Relaxed surfaces of RuGa (Pm-3m)

Miller indices refer to the conventional cell with roughly a = 3.0 Å. A slab's termination, or an adsorbate's site, needn't be the most stable one. Unless it was free, the lattice is the bulk crystal's, which may come from another functional.

A (110) slab with H added as an adsorbate (Ga16HRu16), relaxed in RPBE with the first 16 atoms held:
33
Lattice="6.0957 4.3103 0 -6.0957 4.3103 0 0 0 20.8854" pbc="T T F"
Ga -1.524 2.155 5.869
Ga 1.524 2.155 5.869
Ga -1.524 6.465 5.869
Ga 1.524 6.465 5.869
Ru 0 0 6.047
Ru -3.048 4.31 6.047
Ru 0 4.31 6.047
Ru 3.048 4.31 6.047
Ru -3.048 2.155 8.135
Ru 0 2.155 8.135
Ru 3.048 2.155 8.135
Ga -4.572 4.31 8.132
Ga -1.524 4.31 8.132
Ga 1.524 4.31 8.132
Ga 4.572 4.31 8.132
Ru 0 6.465 8.135
Ru -3.05 4.304 10.244
Ru 0.003 4.304 10.244
Ru 3.044 4.303 10.245
Ru 0.004 8.613 10.245
Ga -1.524 2.147 10.279
Ga 1.509 2.148 10.255
Ga -1.524 6.459 10.259
Ga 1.539 6.459 10.255
Ru 3.001 2.144 12.337
Ru 0.046 6.454 12.337
Ru -3.012 2.14 12.405
Ru -0.036 2.14 12.405
Ga 4.572 4.232 12.476
Ga -4.571 4.298 12.526
Ga 1.523 4.298 12.526
Ga -1.524 4.366 12.473
H -1.524 2.181 13.424

A (110) slab with H added as an adsorbate (Ga16HRu16), relaxed in RPBE with the first 16 atoms held:
33
Lattice="6.0957 4.3103 0 -6.0957 4.3103 0 0 0 20.8854" pbc="T T F"
Ga -1.524 2.155 5.869
Ga 1.524 2.155 5.869
Ga -1.524 6.465 5.869
Ga 1.524 6.465 5.869
Ru 0 0 6.047
Ru -3.048 4.31 6.047
Ru 0 4.31 6.047
Ru 3.048 4.31 6.047
Ru -3.048 2.155 8.135
Ru 0 2.155 8.135
Ru 3.048 2.155 8.135
Ga -4.572 4.31 8.132
Ga -1.524 4.31 8.132
Ga 1.524 4.31 8.132
Ga 4.572 4.31 8.132
Ru 0 6.465 8.135
Ga -1.545 2.151 10.244
Ga 1.545 2.151 10.244
Ga -1.524 6.462 10.242
Ga 1.524 6.462 10.242
Ru 0 0.003 10.271
Ru -3.047 4.307 10.258
Ru 0 4.301 10.273
Ru 3.047 4.307 10.258
Ru 0 2.147 12.348
Ru -3.015 6.458 12.335
Ru 0 6.461 12.312
Ru 3.015 6.458 12.335
Ga -4.572 4.321 12.543
Ga -1.521 4.286 12.543
Ga 1.521 4.286 12.543
Ga 4.572 4.321 12.543
H 0 2.16 13.97
